Relaxed crystal structures

Cu2IBr (P4/nmm), relaxed in r2SCAN+rVV10:
{"group": "P4/nmm", "origin": 2, "cell": {"a": 3.967, "c": 12.048}, "sites": [["I", "2c", 0.25, 0.25, 0.3559], ["Cu", "2a", 0.75, 0.25, 0], ["Br", "2c", 0.25, 0.25, 0.8739], ["Cu", "2b", 0.75, 0.25, 0.5]]}

Cu2BrCl (P4/nmm), relaxed in r2SCAN+rVV10:
{"group": "P4/nmm", "origin": 2, "cell": {"a": 3.795, "c": 11.024}, "sites": [["Cl", "2c", 0.25, 0.25, 0.371], ["Cu", "2a", 0.75, 0.25, 0], ["Br", "2c", 0.25, 0.25, 0.8534], ["Cu", "2b", 0.75, 0.25, 0.5]]}

AgCuBr2 (P4/nmm), relaxed in r2SCAN+rVV10:
{"group": "P4/nmm", "origin": 2, "cell": {"a": 4.069, "c": 11.407}, "sites": [["Br", "2c", 0.25, 0.25, 0.3377], ["Cu", "2a", 0.75, 0.25, 0], ["Br", "2c", 0.25, 0.25, 0.8727], ["Ag", "2b", 0.75, 0.25, 0.5]]}

BaCuHSe (P4/nmm), relaxed in r2SCAN+rVV10:
{"group": "P4/nmm", "origin": 2, "cell": {"a": 4.203, "c": 9.026}, "sites": [["Ba", "2c", 0.25, 0.25, 0.3265], ["Cu", "2a", 0.75, 0.25, 0], ["Se", "2c", 0.25, 0.25, 0.8464], ["H", "2b", 0.75, 0.25, 0.5]]}

EuCuSeF (P4/nmm), relaxed in r2SCAN+rVV10:
{"group": "P4/nmm", "origin": 2, "cell": {"a": 3.994, "c": 8.702}, "sites": [["Eu", "2c", 0.25, 0.25, 0.3329], ["Cu", "2a", 0.75, 0.25, 0], ["Se", "2c", 0.25, 0.25, 0.827], ["F", "2b", 0.75, 0.25, 0.5]]}
